Relaxed surfaces of Sr2Cu6P5 (I4/mmm)

Miller indices refer to the conventional cell with roughly a = 4.1 Å, c = 24.6 Å. A slab's termination, or an adsorbate's site, needn't be the most stable one. Unless it was free, the lattice is the bulk crystal's, which may come from another functional.

A (107) slab (24 Cu, 20 P and 8 Sr atoms), relaxed in r2SCAN:
52
Lattice="4.0923 0 0 -2.0461 18.8567 0 0 0 25.3181" pbc="T T F"
P 2.046 12.62 8.066
P 0 4.849 8.322
Sr 0 10.439 8.328
Cu 0 7.114 8.398
Cu 2.046 14.849 8.372
Sr 2.046 2.644 8.536
P 0 15.901 8.683
Cu 0 18.187 8.725
Cu 0 13.504 8.795
P 2.046 8.17 8.882
P 0 0.356 9.159
Cu 2.046 5.752 9.156
Cu 2.046 16.9 9.659
Cu 2.046 12.034 10.33
Cu 0 4.198 10.577
P 2.046 9.661 10.675
Cu 0 15.217 10.933
P 0 1.823 11.013
Sr 0 7.353 11.239
P 0 12.847 11.384
P 2.046 5.068 11.58
Cu 0 10.499 11.625
Sr 0 18.389 11.592
Cu 2.046 2.691 11.823
P 2.046 16.076 11.929
Cu 2.046 13.639 12.328
Cu 2.046 8.946 12.99
P 2.046 6.509 13.389
Cu 0 1.037 13.495
Sr 0 4.195 13.726
Cu 0 12.086 13.693
P 2.046 17.517 13.738
P 0 9.737 13.934
Sr 0 15.232 14.08
P 2.046 1.905 14.305
Cu 0 7.368 14.385
P 2.046 12.924 14.643
Cu 0 18.387 14.741
Cu 2.046 10.551 14.988
Cu 2.046 5.685 15.659
P 2.046 3.372 16.159
Cu 2.046 16.833 16.162
P 2.046 14.414 16.436
Cu 0 9.081 16.523
Cu 0 4.398 16.593
P 0 6.684 16.635
Sr 0 1.084 16.783
Cu 2.046 7.736 16.946
Cu 0 15.47 16.92
Sr 0 12.146 16.99
P 0 17.736 16.997
P 2.046 9.964 17.252

A (107) slab with Cu4P5Sr2 beyond the crystal's formula (46 Cu, 40 P and 16 Sr atoms), relaxed in r2SCAN:
102
Lattice="8.1846 0 0 -2.0461 18.8567 0 0 0 25.3181" pbc="T T F"
P 6.139 12.653 8.048
P 2.046 12.654 8.104
P 0 4.859 8.342
P 4.093 4.862 8.339
Sr 0.017 10.501 8.33
Sr 4.075 10.502 8.329
Cu -0.002 7.136 8.39
Cu 4.095 7.138 8.39
Cu 0.069 13.654 8.416
Cu 4.023 13.653 8.425
Cu 6.139 14.859 8.38
Sr 2.05 2.642 8.562
Sr 6.134 2.643 8.563
P -0.032 15.896 8.748
P 4.127 15.897 8.748
Cu 0.027 18.164 8.712
Cu 4.065 18.164 8.712
P 2.046 8.188 8.883
P 6.139 8.195 8.882
Cu 2.046 5.766 9.121
Cu 6.138 5.768 9.142
P 0 0.338 9.167
P 4.093 0.33 9.175
Cu 2.046 16.752 9.588
Cu 6.139 16.896 9.644
Cu 2.046 12.048 10.349
Cu 6.138 12.082 10.309
Cu 0.007 4.2 10.596
Cu 4.085 4.211 10.596
P 2.047 9.662 10.673
P 6.139 9.686 10.659
P 0 1.82 11.014
P 4.093 1.83 11.016
Cu 0.033 15.196 10.962
Cu 4.058 15.198 10.963
Sr -0.001 7.355 11.219
Sr 4.094 7.357 11.22
P 0.001 12.836 11.41
P 4.091 12.836 11.408
P 2.046 5.066 11.586
P 6.139 5.066 11.578
Cu -0.003 10.503 11.62
Cu 4.097 10.503 11.619
Sr 0.005 18.373 11.574
Sr 4.087 18.373 11.572
Cu 2.047 2.675 11.858
Cu 6.138 2.681 11.858
P 2.046 16.057 11.932
P 6.137 16.073 11.947
Cu 6.138 13.646 12.323
Cu 2.046 13.659 12.322
Cu 2.046 8.926 12.996
Cu 6.139 8.938 12.995
P 2.047 6.528 13.386
P 6.14 6.512 13.371
Cu 0.001 1.047 13.46
Cu 4.091 1.053 13.46
Sr 0.005 4.212 13.746
Sr 4.088 4.212 13.744
Cu -0.004 12.081 13.699
Cu 4.095 12.082 13.698
P 2.046 17.518 13.732
P 6.138 17.519 13.74
P 0.001 9.749 13.91
P 4.091 9.749 13.908
Sr -0.001 15.228 14.098
Sr 4.093 15.23 14.099
P 2.045 1.898 14.302
P 6.138 1.908 14.304
Cu 0.034 7.387 14.355
Cu 4.059 7.389 14.356
P 2.046 12.923 14.645
P 6.138 12.899 14.659
Cu 0.007 18.374 14.722
Cu 4.085 18.385 14.722
Cu 2.046 10.537 14.969
Cu 6.139 10.503 15.009
Cu 6.138 5.689 15.674
Cu 2.046 5.833 15.73
P 2.046 3.398 16.143
P 6.139 3.39 16.151
Cu 2.046 16.819 16.197
Cu 6.138 16.817 16.177
P 2.046 14.397 16.435
P 6.138 14.39 16.436
Cu 0.027 4.421 16.606
Cu 4.065 4.42 16.606
P -0.034 6.688 16.57
P 4.125 6.689 16.57
Sr 0.004 1.085 16.755
Sr 4.088 1.086 16.756
Cu 6.138 7.726 16.938
Cu 0.07 8.932 16.893
Cu 4.023 8.931 16.902
Cu -0.002 15.447 16.928
Cu 4.094 15.449 16.928
Sr 0.018 12.083 16.989
Sr 4.075 12.084 16.988
P -0.001 17.723 16.979
P 4.093 17.726 16.976
P 2.046 9.931 17.214
P 6.138 9.932 17.271

A (107) slab with P2Sr2 beyond the crystal's formula (48 Cu, 42 P and 18 Sr atoms), relaxed in r2SCAN:
108
Lattice="8.1846 0 0 -2.0461 18.8567 0 0 0 28.9275" pbc="T T F"
Sr 0.045 13.803 7.993
P 6.253 11.61 8.102
Sr 4.136 10.383 9.943
P 2.034 12.595 9.854
P 6.164 12.701 9.948
P 0.008 4.834 10.135
P 4.102 4.835 10.122
Sr 0.007 10.327 10.095
Cu 0.013 7.084 10.229
Cu 4.105 7.086 10.233
Cu 6.175 14.905 10.209
P 0.028 15.96 10.24
Cu 2.043 14.821 10.261
Sr 2.054 2.64 10.363
Sr 6.143 2.636 10.364
P 4.11 15.916 10.383
Cu -0.004 18.207 10.527
Cu 4.096 18.195 10.537
P 2.07 8.148 10.689
P 6.146 8.112 10.708
Cu 4.088 13.483 10.744
P 0.006 0.369 10.983
P 4.094 0.362 10.966
Cu 2.061 5.737 10.991
Cu 6.146 5.718 11.037
Cu 0.041 13.307 11.017
Cu 2.05 16.917 11.477
Cu 6.123 16.935 11.508
Cu 6.133 11.943 12.149
Cu 2.075 11.955 12.137
Cu 0.001 4.209 12.388
Cu 4.094 4.223 12.382
P 6.146 9.627 12.442
P 2.052 9.622 12.478
Cu -0.027 15.344 12.573
Cu 4.048 15.266 12.653
P 0.002 1.846 12.825
P 4.099 1.841 12.819
Sr 0.007 7.347 13.085
Sr 4.103 7.376 13.102
P 4.092 12.879 13.181
Cu 4.089 10.527 13.337
P -0.009 12.849 13.281
P 2.055 5.072 13.408
P 6.134 5.059 13.418
Cu 0.015 10.48 13.445
Sr -0.002 18.426 13.396
Sr 4.085 18.409 13.398
Cu 2.052 2.695 13.642
Cu 6.143 2.686 13.656
P 2.019 16.082 13.688
P 6.13 16.073 13.703
Cu 6.115 13.628 14.096
Cu 2.058 13.656 14.099
Cu 2.035 8.929 14.829
Cu 6.162 8.957 14.831
P 2.073 6.503 15.239
P 6.147 6.512 15.224
Cu -0.005 1.042 15.271
Cu 4.087 1.033 15.285
Sr 0.008 4.175 15.53
Sr 4.094 4.159 15.532
Cu 4.077 12.105 15.482
P 2.038 17.512 15.52
P 6.143 17.526 15.509
P 4.102 9.736 15.646
Cu 0.003 12.057 15.59
P 0 9.706 15.746
Sr -0.011 15.209 15.825
Sr 4.085 15.238 15.842
P 2.039 1.887 16.109
P 6.137 1.882 16.103
Cu 0.045 7.319 16.274
Cu 4.119 7.241 16.354
P 2.04 12.963 16.45
P 6.131 12.958 16.485
Cu -0.002 18.362 16.546
Cu 4.091 18.376 16.54
Cu 2.017 10.629 16.791
Cu 6.144 10.642 16.778
Cu 6.154 5.65 17.419
Cu 2.042 5.667 17.451
P 6.133 3.36 17.944
Cu 4.051 9.278 17.911
Cu 2.032 16.848 17.936
Cu 6.131 16.867 17.89
P 2.045 3.366 17.962
Cu 0.004 9.101 18.183
P 2.022 14.437 18.238
P 6.131 14.473 18.219
Cu -0.004 4.39 18.39
Cu 4.097 4.378 18.4
P -0.018 6.669 18.544
Sr -0.005 1.092 18.563
Sr 4.085 1.088 18.565
P 4.064 6.625 18.687
Cu 6.102 7.68 18.718
Cu 2.05 7.764 18.667
Cu -0.013 15.498 18.694
Cu 4.079 15.501 18.698
Sr 4.085 12.258 18.832
P -0.01 17.75 18.806
P 4.084 17.751 18.792
P 6.112 9.883 18.98
Sr -0.044 12.202 18.985
P 2.058 9.99 19.074
P 6.024 10.975 20.826
Sr 4.047 8.782 20.935

A (107) slab with Sr2 beyond the crystal's formula (48 Cu, 40 P and 18 Sr atoms), relaxed in r2SCAN:
106
Lattice="8.1846 0 0 -2.0461 18.8567 0 0 0 28.9275" pbc="T T F"
Sr 0.001 13.993 8.091
P 2.005 12.561 9.738
P 6.182 12.561 9.739
Cu 4.093 13.561 9.879
P 0 4.84 10.128
P 4.093 4.845 10.111
Cu 0 7.091 10.235
Cu 4.093 7.1 10.232
Sr 0.001 10.349 10.197
Sr 4.093 10.421 10.194
Cu 2.033 14.766 10.337
Cu 6.154 14.767 10.336
P 0.001 15.931 10.325
P 4.093 15.909 10.341
Sr 2.047 2.634 10.388
Sr 6.138 2.633 10.385
Cu 0 18.191 10.538
Cu 4.092 18.168 10.511
P 2.051 8.143 10.696
P 6.135 8.143 10.696
P -0.003 0.349 10.974
P 4.095 0.349 10.974
Cu 2.05 5.735 11.005
Cu 6.135 5.734 11.006
Cu 0.001 13.328 11.012
Cu 2.058 16.901 11.485
Cu 6.125 16.901 11.485
Cu 2.038 12.023 12.095
Cu 6.149 12.022 12.095
Cu 0 4.219 12.388
Cu 4.094 4.232 12.372
P 2.037 9.634 12.491
P 6.147 9.634 12.491
Cu 4.094 15.186 12.59
Cu 0.001 15.31 12.652
P -0.002 1.844 12.817
P 4.094 1.851 12.813
Sr 0 7.347 13.096
Sr 4.092 7.378 13.098
P 4.093 12.843 13.163
P 0 12.838 13.265
P 2.054 5.059 13.409
P 6.131 5.06 13.41
Cu 4.091 10.52 13.378
Sr 0 18.417 13.397
Sr 4.092 18.398 13.384
Cu -0.001 10.468 13.474
Cu 2.043 2.682 13.671
Cu 6.141 2.678 13.67
P 2.046 16.084 13.697
P 6.139 16.084 13.696
Cu 2.075 13.675 14.062
Cu 6.109 13.676 14.061
Cu 2.018 8.91 14.866
Cu 6.167 8.909 14.867
P 2.046 6.501 15.231
P 6.137 6.501 15.231
Cu 4.095 1.046 15.257
Cu -0.003 1.05 15.258
Sr 0 4.187 15.543
Sr 4.092 4.168 15.531
Cu 0.001 12.065 15.549
Cu 4.093 12.117 15.454
P 2.038 17.525 15.518
P 6.146 17.525 15.517
P 4.092 9.747 15.662
P 0 9.742 15.764
Sr 0 15.207 15.829
Sr 4.092 15.238 15.832
P 2.044 1.877 16.114
P 6.14 1.884 16.111
Cu 4.092 7.275 16.275
Cu -0.002 7.399 16.337
P 2.055 12.951 16.437
P 6.13 12.951 16.436
Cu 4.093 18.365 16.539
Cu -0.002 18.353 16.556
Cu 2.054 10.562 16.833
Cu 6.128 10.562 16.832
Cu 2.034 5.684 17.442
Cu 6.151 5.684 17.443
Cu 4.091 9.257 17.916
Cu 2.042 16.85 17.922
Cu 6.142 16.851 17.921
P 2.043 3.379 17.954
P 6.141 3.379 17.954
P 2.042 14.442 18.232
P 6.142 14.442 18.232
Cu 0 4.416 18.416
Cu 4.092 4.394 18.39
Sr 0 1.095 18.543
Sr 4.092 1.094 18.54
P -0.001 6.676 18.586
P 4.091 6.653 18.602
Cu 2.059 7.819 18.59
Cu 6.123 7.818 18.592
Sr -0.001 12.164 18.733
Sr 4.092 12.236 18.73
Cu 0 15.485 18.696
Cu 4.092 15.494 18.693
P -0.001 17.739 18.817
P 4.092 17.745 18.8
Cu -0.001 9.024 19.048
P 2.087 10.024 19.189
P 6.095 10.024 19.189
Sr 4.091 8.592 20.837

A (107) slab with Cu4P5Sr2 beyond the crystal's formula (46 Cu, 40 P and 16 Sr atoms), relaxed in r2SCAN:
102
Lattice="4.0923 0 0 0 37.7135 0 0 0 25.3181" pbc="T T F"
P 2.046 12.622 8.076
P 0 31.599 8.161
P 0 4.829 8.332
Sr 0 10.437 8.332
P 2.046 23.744 8.349
Sr 2.046 29.413 8.284
Cu 0 7.098 8.402
Cu 2.046 14.856 8.378
Cu 2.046 26.029 8.36
Sr 2.046 2.615 8.551
Sr 0 21.527 8.568
P 0 15.908 8.689
Cu 0 18.199 8.721
Cu 2.046 32.495 8.712
Cu 2.046 36.993 8.712
Cu 0 13.514 8.775
P 2.046 34.731 8.81
P 2.046 8.16 8.885
P 0 27.082 8.857
Cu 0 24.659 9.082
P 0 0.303 9.179
Cu 2.046 5.735 9.158
P 2.046 19.228 9.152
Cu 0 35.592 9.523
Cu 2.046 16.914 9.654
Cu 2.046 12.028 10.339
Cu 0 30.929 10.356
Cu 0 4.191 10.588
Cu 2.046 23.067 10.606
P 0 28.553 10.64
P 2.046 9.654 10.676
Cu 0 15.222 10.939
P 0 1.803 11.013
P 2.046 20.695 11.017
Cu 2.046 34.043 11.009
Sr 0 7.344 11.239
Sr 2.046 26.213 11.179
P 0 12.849 11.386
P 2.046 31.695 11.403
P 2.046 5.05 11.585
Cu 0 10.498 11.625
Sr 0 18.405 11.586
P 0 23.945 11.58
Cu 2.046 29.356 11.614
Sr 2.046 37.192 11.556
Cu 2.046 2.659 11.839
P 2.046 16.087 11.927
Cu 0 21.562 11.865
P 0 34.886 11.951
Cu 2.046 13.647 12.323
Cu 0 32.485 12.378
Cu 0 27.813 12.94
Cu 2.046 8.938 12.995
P 2.046 6.497 13.391
P 0 25.412 13.367
Cu 0 1.023 13.453
Cu 2.046 19.926 13.479
Sr 0 4.18 13.733
Cu 0 12.087 13.693
P 2.046 17.535 13.733
Cu 2.046 30.942 13.704
P 0 36.353 13.738
Sr 2.046 23.107 13.763
P 0 9.736 13.932
P 2.046 28.603 13.915
Sr 0 15.241 14.079
Sr 2.046 34.085 14.139
P 2.046 1.89 14.301
P 0 20.781 14.305
Cu 2.046 26.255 14.309
Cu 0 7.363 14.379
P 2.046 12.931 14.642
Cu 0 18.394 14.73
P 0 31.745 14.678
Cu 2.046 37.231 14.712
Cu 2.046 10.557 14.98
Cu 0 29.37 14.962
Cu 2.046 5.671 15.664
Cu 0 24.706 15.795
P 0 22.282 16.139
P 2.046 3.357 16.166
Cu 2.046 16.85 16.16
Cu 0 35.639 16.236
P 2.046 14.425 16.433
Cu 0 9.071 16.543
P 2.046 25.568 16.508
P 0 33.217 16.461
Cu 0 4.386 16.597
P 0 6.677 16.629
Cu 2.046 23.306 16.606
Cu 2.046 27.804 16.606
Sr 0 1.057 16.75
Sr 2.046 19.97 16.768
Cu 2.046 7.729 16.94
Cu 0 15.486 16.916
Sr 0 12.148 16.986
P 0 17.756 16.986
Sr 2.046 30.885 17.034
Cu 2.046 34.269 16.958
P 2.046 36.555 16.97
P 2.046 9.963 17.242
P 0 28.699 17.157

A (107) slab with Cu4P5 beyond the crystal's formula (46 Cu, 40 P and 14 Sr atoms), relaxed in r2SCAN:
100
Lattice="8.1846 0 0 -2.0461 18.8567 0 0 0 25.3181" pbc="T T F"
P 2.043 12.717 8.115
P 6.126 12.711 8.113
Sr -0.004 10.543 8.341
Sr 4.094 10.53 8.314
Cu 2.072 14.957 8.335
P 0.029 4.92 8.449
P 4.09 4.938 8.428
Cu -0.042 7.194 8.36
Cu 4.147 7.207 8.371
Cu -0.007 13.682 8.409
Cu 6.09 14.934 8.399
Sr 2.075 2.742 8.498
P -0.041 15.999 8.748
Cu -0.009 18.317 8.718
Cu 2.056 5.94 8.819
P 2.047 8.289 8.822
P 6.146 8.241 8.857
P 4.071 15.935 8.944
Cu 4.077 13.57 9.024
Cu 6.152 5.672 9.146
Cu 5.999 17.202 9.073
P 4.044 0.464 9.236
P 0.052 0.578 9.167
Cu 2.038 17.045 9.498
Cu 2.055 12.07 10.367
Cu 6.129 12.084 10.367
Cu 4.184 4.147 10.616
P 6.142 9.689 10.646
Cu -0.009 4.164 10.682
P 2.049 9.676 10.666
P 0.034 1.829 11.039
P 4.041 1.829 11.002
Cu -0.021 15.205 10.964
Cu 4.131 15.165 11.124
Sr 0.034 7.306 11.154
Sr 4.066 7.305 11.181
Sr 4.127 18.371 11.28
P 4.09 12.821 11.432
P -0.001 12.857 11.437
Sr -0.048 18.346 11.529
P 6.173 5.039 11.588
Cu -0.004 10.526 11.581
Cu 4.107 10.487 11.616
P 2.028 5.018 11.701
Cu 6.139 2.673 11.885
P 2.054 16.098 11.897
Cu 2.033 2.663 12.017
P 6.136 16.061 12.013
Cu 2.047 13.705 12.331
Cu 6.136 13.677 12.374
Cu 6.141 8.908 12.944
Cu 2.045 8.879 12.987
Cu 4.105 1.065 13.301
P 6.141 6.523 13.306
Cu -0.001 1.055 13.433
P 2.038 6.486 13.421
P 2.064 17.567 13.617
Cu -0.014 12.098 13.702
Cu 4.097 12.058 13.737
P 6.103 17.546 13.73
Sr 4.14 4.239 13.789
P 4.093 9.728 13.881
P 0.003 9.763 13.886
Sr -0.035 4.214 14.038
Sr 0.026 15.28 14.137
Cu -0.039 7.42 14.194
Sr 4.059 15.279 14.165
P 2.098 1.899 14.316
P 6.104 1.899 14.279
Cu 4.113 7.38 14.354
Cu 4.101 18.421 14.636
P 2.043 12.909 14.652
P 6.135 12.896 14.672
Cu -0.092 18.438 14.702
Cu 2.038 10.514 14.951
Cu 6.148 10.501 14.951
Cu 2.055 5.54 15.82
P 2.094 3.264 16.082
P 6.087 3.15 16.151
Cu 6.278 5.383 16.245
Cu 6.125 16.912 16.172
Cu 0.016 9.015 16.294
P 0.021 6.65 16.374
P 2.045 14.295 16.496
P 6.131 14.344 16.461
Cu 2.036 16.645 16.499
Cu 4.101 4.267 16.6
P 4.133 6.585 16.57
Sr 4.064 0.986 16.82
Cu 6.187 7.65 16.919
Cu 4.099 8.903 16.909
Cu -0.055 15.378 16.947
P 0.002 17.647 16.89
P 4.063 17.665 16.869
Cu 2.021 7.627 16.983
Sr 4.096 12.041 16.977
Sr -0.002 12.055 17.005
Cu 4.134 15.39 16.958
P 2.05 9.868 17.203
P 6.151 9.874 17.206

A (107) slab with Cu4P4 beyond the crystal's formula (52 Cu, 44 P and 16 Sr atoms), relaxed in r2SCAN:
112
Lattice="4.0923 0 0 0 37.7135 0 0 0 29.4375" pbc="T T F"
Cu 0 2.59 8.112
P 0 0.281 8.358
Cu 2.046 1.189 8.396
P 2.046 3.544 8.514
P 0 12.353 10.076
Cu 2.046 13.341 10.193
P 2.046 31.355 10.16
P 0 23.539 10.313
Sr 2.046 10.212 10.432
Cu 0 14.61 10.427
Cu 0 25.813 10.386
Sr 0 29.163 10.366
Cu 0 36.947 10.414
P 2.046 4.604 10.478
Cu 2.046 6.9 10.496
Sr 2.046 21.312 10.48
Cu 2.046 33.587 10.46
Cu 2.046 17.946 10.638
P 2.046 15.652 10.702
Sr 0 2.314 10.947
P 2.046 26.867 10.891
Cu 0 32.244 10.881
P 0 34.638 10.865
P 0 7.911 10.976
P 0 18.999 11.046
Cu 2.046 24.438 11.117
Cu 0 5.519 11.291
P 2.046 0.154 11.513
Cu 0 16.712 11.616
Cu 2.046 35.6 11.763
Cu 0 11.784 12.366
Cu 2.046 30.714 12.404
Cu 0 22.862 12.564
P 2.046 28.336 12.697
Cu 2.046 3.908 12.807
P 0 9.396 12.783
Cu 2.046 14.957 12.944
P 0 20.475 12.898
Cu 0 33.863 13.081
Sr 0 26.018 13.217
P 2.046 1.559 13.324
Sr 2.046 7.141 13.386
P 2.046 12.6 13.459
Sr 2.046 18.172 13.505
P 0 31.511 13.468
P 2.046 23.731 13.567
P 0 4.801 13.691
Cu 2.046 10.29 13.687
Cu 0 29.166 13.666
Sr 0 36.984 13.665
Cu 2.046 21.35 13.781
P 0 15.9 13.909
P 2.046 34.715 14.069
Cu 0 2.437 14.163
Cu 0 13.519 14.247
Cu 2.046 32.279 14.439
Cu 2.046 27.606 14.999
Cu 0 8.652 15.191
Cu 0 19.734 15.274
P 2.046 25.17 15.369
P 0 6.271 15.528
Cu 2.046 0.822 15.656
P 0 17.37 15.746
Cu 2.046 11.882 15.75
Sr 0 22.901 15.773
Cu 0 30.719 15.771
Sr 2.046 4 15.932
P 2.046 36.154 15.871
P 2.046 9.572 15.978
P 0 28.374 15.97
Sr 2.046 15.03 16.051
P 2.046 20.612 16.113
Sr 0 33.867 16.22
Cu 0 26.022 16.356
P 0 1.697 16.539
Cu 2.046 7.215 16.493
Cu 2.046 18.264 16.63
P 0 12.776 16.654
P 2.046 31.549 16.741
Cu 0 37.023 16.873
Cu 2.046 29.171 17.033
Cu 0 10.388 17.071
Cu 2.046 24.285 17.675
Cu 0 5.459 17.822
P 2.046 22.017 17.924
Cu 0 16.652 18.147
Cu 2.046 35.447 18.321
P 0 3.173 18.391
P 0 14.26 18.462
Sr 0 19.857 18.49
P 2.046 33.019 18.546
P 0 25.247 18.573
Cu 0 27.641 18.557
P 2.046 6.52 18.736
Cu 2.046 4.225 18.8
Cu 2.046 15.272 18.941
Sr 2.046 0.86 18.958
Cu 0 7.561 19.01
Sr 2.046 11.96 19.006
P 2.046 17.568 18.959
Cu 0 22.938 19.023
Cu 2.046 26.299 18.978
Sr 0 30.722 19.072
Cu 0 34.072 19.051
P 0 36.346 19.125
Cu 2.046 8.831 19.245
P 2.046 28.53 19.277
P 0 9.818 19.362
P 2.046 18.628 20.923
Cu 2.046 20.983 21.042
P 0 21.891 21.079
Cu 0 19.581 21.325

A (107) slab with Cu2 beyond the crystal's formula (50 Cu, 40 P and 16 Sr atoms), relaxed in r2SCAN:
106
Lattice="8.1846 0 0 -2.0461 18.8567 0 0 0 26.7758" pbc="T T F"
Cu 4.125 16.73 8.173
P 0.01 12.297 8.738
P 4.101 12.244 8.802
Cu 0.012 14.533 8.921
Cu 4.107 14.456 9.025
Sr 2.05 10.102 9.076
Sr 6.148 10.105 9.073
P 2.079 15.557 9.106
P 6.13 15.553 9.104
P 2.051 4.574 9.157
P 6.15 4.602 9.174
Cu 2.051 6.822 9.237
Cu 6.147 6.845 9.246
Cu 6.191 17.85 9.154
Cu 2.008 17.856 9.21
P 4.099 18.733 9.235
Sr -0.049 2.341 9.328
Sr 4.157 2.336 9.356
Cu 2.043 13.151 9.533
Cu 6.166 13.148 9.561
P 0.009 7.874 9.712
P 4.097 7.887 9.711
P 2.038 0.057 9.771
Cu 0.013 5.456 10.065
Cu 4.097 5.481 10.053
Cu 0.004 16.618 10.24
Cu 4.006 16.572 10.523
Cu -0.003 11.804 11.011
Cu 4.088 11.734 11.079
Cu 2.024 3.967 11.411
Cu 6.167 4.022 11.429
P 0.007 9.443 11.427
Cu 6.071 15.046 11.436
Cu 2.034 15.054 11.441
P 4.1 9.405 11.461
P 2.021 1.588 11.682
P 6.148 1.749 11.928
Sr 2.034 7.137 12.093
Sr 6.168 7.132 12.104
P 2.043 12.641 12.061
P 6.135 12.636 12.056
Sr 6.068 18.21 12.104
Sr 2.081 18.268 12.196
P 4.08 4.854 12.412
Cu 2.052 10.278 12.384
Cu 6.148 10.275 12.38
P 0.027 4.855 12.516
P -0.031 15.825 12.492
Cu 4.03 2.495 12.636
P 4.083 15.827 12.61
Cu 0.048 2.478 12.735
Cu -0.006 13.332 13.035
Cu 4.092 13.412 12.999
Cu 0.006 8.84 13.741
Cu 4.093 8.76 13.777
Cu 1.998 0.837 14.041
Cu 6.201 0.82 14.14
P 4.102 6.345 14.166
P 0.031 6.347 14.284
P -0.027 17.317 14.26
Cu 2.037 11.897 14.396
Cu 6.132 11.894 14.392
P 4.104 17.318 14.364
Sr 6.103 3.903 14.58
Sr 2.116 3.962 14.671
P 2.049 9.536 14.719
P 6.142 9.531 14.715
Sr 2.017 15.039 14.671
Sr 6.15 15.035 14.683
P 4.083 1.566 14.848
P 0.025 1.727 15.094
Cu 2.114 7.125 15.34
Cu 6.151 7.118 15.335
P -0.007 12.729 15.349
P 4.084 12.767 15.315
Cu 2.017 18.149 15.347
Cu 6.16 18.205 15.365
Cu 4.097 10.437 15.697
Cu 0.003 10.368 15.764
Cu 4.178 5.599 16.253
Cu -0.004 5.554 16.535
Cu -0.013 16.715 16.711
Cu 4.088 16.69 16.723
P 0.009 3.258 17.004
P -0.009 14.298 17.063
P 4.087 14.285 17.064
Cu 2.019 9.023 17.215
Cu 6.141 9.021 17.242
Sr 2.095 0.974 17.448
Sr 6.074 0.978 17.42
P 4.086 3.438 17.541
Cu 2.038 15.327 17.53
Cu 6.133 15.349 17.539
Cu 1.994 4.322 17.621
Cu 6.177 4.315 17.566
P 2.034 17.57 17.602
P 6.133 17.598 17.619
P 2.054 6.618 17.672
P 6.105 6.614 17.67
Sr 2.037 12.066 17.703
Sr 6.135 12.07 17.7
Cu 4.077 7.716 17.751
Cu -0.012 7.639 17.855
P -0.01 9.874 18.038
P 4.084 9.928 17.973
Cu 4.06 5.442 18.603

A (107) slab with Cu4P5Sr4 beyond the crystal's formula (46 Cu, 40 P and 18 Sr atoms), relaxed in r2SCAN:
104
Lattice="8.1846 0 0 -2.0461 18.8567 0 0 0 28.9275" pbc="T T F"
Sr 0 14.047 8.099
P 1.998 12.615 9.759
P 6.189 12.616 9.762
Cu 4.093 13.628 9.905
P 4.092 4.934 10.125
Cu 4.094 7.226 10.2
Sr 0.001 10.359 10.175
Sr 4.094 10.523 10.223
P -0.001 4.916 10.289
Cu 2.018 14.813 10.343
Cu 6.168 14.815 10.343
P 0.001 15.989 10.335
Sr 2.032 2.743 10.416
Sr 6.152 2.738 10.399
P 4.092 15.936 10.443
Cu 4.089 18.212 10.505
Cu 0.002 18.257 10.52
Cu 2.016 5.947 10.561
Cu 6.165 5.942 10.59
P 2.112 8.272 10.685
P 6.076 8.269 10.69
P -0.004 0.398 10.985
P 4.096 0.4 10.976
Cu 0 13.351 11.015
Cu 2.05 16.943 11.474
Cu 6.134 16.946 11.474
Cu 2.015 12.066 12.134
Cu 6.173 12.062 12.137
Cu 4.101 4.269 12.39
Cu -0.002 4.132 12.482
P 2.066 9.648 12.498
P 6.119 9.645 12.502
Sr 0.006 7.233 12.718
Cu 4.093 15.206 12.736
Cu -0.003 15.325 12.678
P 4.094 1.884 12.806
P -0.006 1.819 12.858
Sr 4.089 7.345 13.051
P 4.093 12.836 13.171
P 0.002 12.861 13.263
P 2.054 5.045 13.445
P 6.135 5.068 13.432
Cu 4.093 10.517 13.425
Sr 0.003 18.421 13.377
Sr 4.088 18.401 13.361
Cu 0 10.448 13.464
Cu 2.041 2.675 13.705
Cu 6.138 2.704 13.679
P 2.053 16.099 13.71
P 6.13 16.1 13.71
Cu 2.124 13.718 14.124
Cu 6.062 13.722 14.121
Cu 1.968 8.867 14.804
Cu 6.215 8.863 14.806
Cu 0 1.024 15.249
Cu 4.097 1.053 15.223
P 2.04 6.486 15.218
P 6.146 6.484 15.218
Cu 0 12.068 15.502
Cu 4.092 12.136 15.464
P 2.038 17.539 15.483
P 6.142 17.517 15.495
Sr 0.004 4.184 15.567
Sr 4.089 4.164 15.551
P 4.091 9.724 15.665
P -0.001 9.749 15.756
Sr 0.003 15.24 15.877
P 2.045 1.844 16.122
P 6.144 1.909 16.069
Cu 4.095 7.259 16.249
Cu 0 7.379 16.192
Sr 4.086 15.352 16.209
P 2.026 12.936 16.429
P 6.158 12.94 16.426
Cu 4.094 18.452 16.445
Cu -0.008 18.316 16.538
Cu 2.077 10.519 16.794
Cu 6.104 10.522 16.791
Cu 2.043 5.642 17.453
Cu 6.143 5.639 17.454
P 6.143 3.33 17.943
Cu 4.092 9.233 17.912
P 2.042 3.328 17.951
P 1.98 14.313 18.243
P 6.2 14.316 18.238
Cu 6.112 16.643 18.338
Cu 4.09 4.328 18.408
Cu 0.003 4.373 18.422
Cu 2.076 16.637 18.367
Sr -0.014 0.99 18.528
Sr 4.106 0.985 18.512
P 0 6.649 18.484
P 4.091 6.596 18.592
Cu 2.074 7.772 18.584
Cu 6.109 7.77 18.585
P 4.094 17.669 18.638
Sr -0.002 12.061 18.705
Cu -0.002 15.359 18.727
Sr 4.092 12.226 18.752
P 0 17.65 18.803
Cu -0.001 8.956 19.023
P 2.094 9.969 19.168
P 6.088 9.969 19.166
Sr 4.092 8.537 20.829
